Relaxed structures: Fm-3m Ag(100) on I4/mmm Cs2HgO2(110)

16 cells of Ag(100) on 3 of Cs2HgO2(110), with [03-5] along [3-3-1]; the film is strained by +2.2% and −1.1% in the plane and −0.7% along its normal. The learned potential PET-MAD placed the film on the substrate, for up to three pairs of terminations. DFT then relaxed up to 6 Å on each side of the interface, with the rest of the substrate held and the rest of the film rigid, and the same atoms of each slab alone.

The interface (Ag96Cs36Hg18O36), relaxed in r2SCAN+rVV10:
186
Lattice="-9.244 -7.2896 0 9.244 -7.2896 0 0 0 43.2" pbc="T T F"
Cs -0.008 -12.13 7.345
Cs -3.089 -4.84 7.345
Cs 3.074 -4.84 7.345
Cs -3.086 -9.729 7.351
Cs 3.076 -9.729 7.351
Cs -0.005 -2.44 7.351
O -6.171 -9.251 7.476
O -0.009 -9.251 7.476
O 6.154 -9.251 7.476
Hg -6.174 -7.284 7.456
Hg -0.011 -7.284 7.456
Hg 6.152 -7.284 7.456
O -6.179 -5.316 7.473
O -0.016 -5.316 7.473
O 6.147 -5.316 7.473
O -0.015 -12.608 10.391
O -3.083 -9.252 10.4
O 3.08 -9.252 10.4
Hg -3.086 -7.286 10.407
Hg 3.076 -7.286 10.407
Hg 9.239 -7.286 10.407
O -3.096 -5.318 10.391
O 3.067 -5.318 10.391
O -0.001 -1.962 10.4
Cs -6.165 -9.694 10.493
Cs -0.002 -9.694 10.493
Cs 6.161 -9.694 10.493
Cs -6.168 -4.878 10.495
Cs -0.005 -4.878 10.495
Cs 6.158 -4.877 10.495
Cs 0 -12.182 13.572
Cs -3.081 -9.687 13.572
Cs 3.081 -9.687 13.572
O -6.163 -9.273 13.572
O 0 -9.273 13.572
O 6.163 -9.273 13.572
Hg -6.163 -7.29 13.572
Hg 0 -7.29 13.572
Hg 6.163 -7.29 13.572
O -6.163 -5.306 13.572
O 0 -5.306 13.572
O 6.163 -5.306 13.572
Cs -3.081 -4.893 13.572
Cs 3.081 -4.893 13.572
Cs 0 -2.397 13.572
O 0 -12.596 16.654
Cs -6.163 -9.687 16.654
Cs 0 -9.687 16.654
Cs 6.163 -9.686 16.654
O -3.081 -9.273 16.654
O 3.081 -9.273 16.654
Hg -3.081 -7.29 16.654
Hg 3.081 -7.29 16.654
O -3.081 -5.306 16.654
O 3.081 -5.306 16.654
Cs -6.163 -4.893 16.654
Cs 0 -4.893 16.654
Cs 6.163 -4.893 16.654
O 0 -1.983 16.654
Hg 0 0 16.654
Cs 3.093 -9.691 19.669
O -6.121 -9.306 19.712
O -0.061 -9.252 19.673
O 6.21 -9.278 19.676
Hg -6.161 -7.338 19.706
Hg 0.005 -7.286 19.706
Hg 6.187 -7.314 19.669
O -6.204 -5.376 19.698
O 0.061 -5.32 19.745
O 6.177 -5.345 19.655
Cs 0.01 -12.201 19.777
Cs -3.078 -9.665 19.769
Cs -3.081 -4.947 19.767
Cs 3.108 -4.945 19.768
Cs 0.014 -2.361 19.786
O 3.111 -9.14 22.475
Cs -3.003 -12.192 22.664
Cs 3.101 -12.096 22.712
Cs 0.058 -9.595 22.719
Cs -3.078 -2.433 22.709
Cs -6.164 -9.698 22.761
O -3.082 -5.422 22.756
Cs -0.013 -4.827 22.776
Hg 3.204 -7.229 22.95
O -0.025 -1.853 22.903
Hg -0.016 -14.453 23.107
Hg -3.078 -7.377 23.092
O -0.044 -12.453 23.164
O -3.087 -9.382 23.191
O 3.335 -5.254 23.237
Ag -0.7 -12.017 25.535
Ag -3.145 -9.996 25.501
Ag 4.209 -5.115 25.541
Ag -0.239 -1.524 25.615
Ag 6.676 -6.989 25.722
Ag -3.733 -5.968 25.724
Ag -5.466 -8.238 25.84
Ag -1.368 -7.768 25.788
Ag 2.57 -7.413 25.821
Ag -7.706 -6.511 25.776
Ag 0.92 -9.658 25.919
Ag 4.889 -9.184 25.872
Ag -1.998 -3.748 25.878
Ag 2.027 -3.264 25.912
Ag 3.195 -11.451 25.953
Ag 0.338 -5.555 25.966
Ag -2.863 -12.129 27.512
Ag -0.562 -13.983 27.704
Ag -5.071 -10.374 27.689
Ag -1.195 -9.93 27.683
Ag -3.414 -8.073 27.749
Ag 4.66 -7.077 27.742
Ag 1.124 -11.732 27.802
Ag 6.991 -8.948 27.767
Ag -7.514 -8.495 27.797
Ag -5.726 -6.238 27.817
Ag -1.744 -5.788 27.834
Ag 2.399 -5.326 27.827
Ag -4 -3.954 27.84
Ag 0.011 -3.468 27.837
Ag 2.921 -9.398 27.878
Ag 0.59 -7.619 27.855
Ag -0.888 -11.936 29.785
Ag 3.197 -11.47 29.835
Ag -3.14 -10.119 29.796
Ag 0.856 -9.668 29.824
Ag 4.964 -9.165 29.821
Ag -5.447 -8.31 29.796
Ag -1.427 -7.852 29.822
Ag 2.642 -7.36 29.84
Ag 6.674 -6.888 29.777
Ag -7.782 -6.458 29.817
Ag -3.733 -6.022 29.843
Ag 0.319 -5.544 29.829
Ag 4.415 -5.083 29.804
Ag -1.994 -3.717 29.846
Ag 2.082 -3.267 29.809
Ag -0.27 -1.425 29.829
Ag -0.548 -13.977 31.854
Ag -2.859 -12.154 31.854
Ag 1.185 -11.699 31.854
Ag -5.17 -10.332 31.854
Ag -1.126 -9.876 31.854
Ag 2.918 -9.421 31.854
Ag 6.962 -8.965 31.854
Ag -7.481 -8.509 31.854
Ag -3.437 -8.054 31.854
Ag 0.607 -7.598 31.854
Ag 4.651 -7.143 31.854
Ag -5.748 -6.231 31.854
Ag -1.704 -5.776 31.854
Ag 2.34 -5.32 31.854
Ag -4.015 -3.954 31.854
Ag 0.029 -3.498 31.854
Ag -0.841 -11.93 33.888
Ag 3.203 -11.474 33.888
Ag -3.152 -10.107 33.888
Ag 0.892 -9.652 33.888
Ag 4.937 -9.196 33.888
Ag -5.463 -8.285 33.888
Ag -1.419 -7.829 33.888
Ag 2.626 -7.373 33.888
Ag 6.67 -6.918 33.888
Ag -7.774 -6.462 33.888
Ag -3.73 -6.007 33.888
Ag 0.315 -5.551 33.888
Ag 4.359 -5.095 33.888
Ag -1.996 -3.729 33.888
Ag 2.048 -3.273 33.888
Ag -0.263 -1.451 33.888
Ag -0.553 -13.978 35.878
Ag -2.864 -12.155 35.878
Ag 1.181 -11.7 35.878
Ag -5.175 -10.333 35.878
Ag -1.13 -9.877 35.878
Ag 2.914 -9.422 35.878
Ag 6.958 -8.966 35.878
Ag -7.486 -8.51 35.878
Ag -3.442 -8.055 35.878
Ag 0.603 -7.599 35.878
Ag 4.647 -7.144 35.878
Ag -5.753 -6.232 35.878
Ag -1.708 -5.777 35.878
Ag 2.336 -5.321 35.878
Ag -4.019 -3.954 35.878
Ag 0.025 -3.499 35.878

The strained slab of Fm-3m Ag(100) alone (Ag96), relaxed in r2SCAN+rVV10:
96
Lattice="-9.244 -7.2896 0 9.244 -7.2896 0 0 0 24" pbc="T T F"
Ag -0.833 -11.916 6.963
Ag 3.211 -11.461 6.963
Ag -3.144 -10.094 6.963
Ag 0.9 -9.638 6.963
Ag 4.944 -9.183 6.963
Ag -5.455 -8.272 6.963
Ag -1.411 -7.816 6.963
Ag 2.633 -7.36 6.963
Ag 6.678 -6.905 6.963
Ag -7.766 -6.449 6.963
Ag -3.722 -5.994 6.963
Ag 0.322 -5.538 6.963
Ag 4.367 -5.082 6.963
Ag -1.989 -3.716 6.963
Ag 2.055 -3.26 6.963
Ag -0.256 -1.438 6.963
Ag -0.544 -13.968 8.954
Ag -2.855 -12.146 8.954
Ag 1.19 -11.69 8.954
Ag -5.166 -10.323 8.954
Ag -1.121 -9.868 8.954
Ag 2.923 -9.412 8.954
Ag 6.967 -8.957 8.954
Ag -7.477 -8.501 8.954
Ag -3.432 -8.045 8.954
Ag 0.612 -7.59 8.954
Ag 4.656 -7.134 8.954
Ag -5.743 -6.223 8.954
Ag -1.699 -5.767 8.954
Ag 2.345 -5.312 8.954
Ag -4.01 -3.945 8.954
Ag 0.034 -3.489 8.954
Ag -0.831 -11.918 10.988
Ag 3.213 -11.463 10.988
Ag -3.142 -10.096 10.988
Ag 0.902 -9.64 10.988
Ag 4.947 -9.185 10.988
Ag -5.453 -8.274 10.988
Ag -1.408 -7.818 10.988
Ag 2.636 -7.362 10.988
Ag 6.68 -6.907 10.988
Ag -7.764 -6.451 10.988
Ag -3.72 -5.995 10.988
Ag 0.325 -5.54 10.988
Ag 4.369 -5.084 10.988
Ag -1.986 -3.717 10.988
Ag 2.058 -3.262 10.988
Ag -0.253 -1.44 10.988
Ag -0.54 -13.968 13.012
Ag -2.852 -12.146 13.012
Ag 1.193 -11.69 13.012
Ag -5.163 -10.323 13.012
Ag -1.118 -9.868 13.012
Ag 2.926 -9.412 13.012
Ag 6.97 -8.956 13.012
Ag -7.474 -8.501 13.012
Ag -3.429 -8.045 13.012
Ag 0.615 -7.59 13.012
Ag 4.659 -7.134 13.012
Ag -5.74 -6.223 13.012
Ag -1.696 -5.767 13.012
Ag 2.348 -5.312 13.012
Ag -4.007 -3.945 13.012
Ag 0.037 -3.489 13.012
Ag -0.833 -11.921 15.046
Ag 3.211 -11.465 15.046
Ag -3.144 -10.098 15.046
Ag 0.9 -9.643 15.046
Ag 4.945 -9.187 15.046
Ag -5.455 -8.276 15.046
Ag -1.411 -7.821 15.046
Ag 2.634 -7.365 15.046
Ag 6.678 -6.909 15.046
Ag -7.766 -6.454 15.046
Ag -3.722 -5.998 15.046
Ag 0.323 -5.542 15.046
Ag 4.367 -5.087 15.046
Ag -1.988 -3.72 15.046
Ag 2.056 -3.264 15.046
Ag -0.255 -1.442 15.046
Ag -0.545 -13.969 17.037
Ag -2.856 -12.147 17.037
Ag 1.188 -11.691 17.037
Ag -5.167 -10.324 17.037
Ag -1.123 -9.869 17.037
Ag 2.922 -9.413 17.037
Ag 6.966 -8.957 17.037
Ag -7.478 -8.502 17.037
Ag -3.434 -8.046 17.037
Ag 0.611 -7.591 17.037
Ag 4.655 -7.135 17.037
Ag -5.745 -6.224 17.037
Ag -1.7 -5.768 17.037
Ag 2.344 -5.313 17.037
Ag -4.011 -3.946 17.037
Ag 0.033 -3.49 17.037
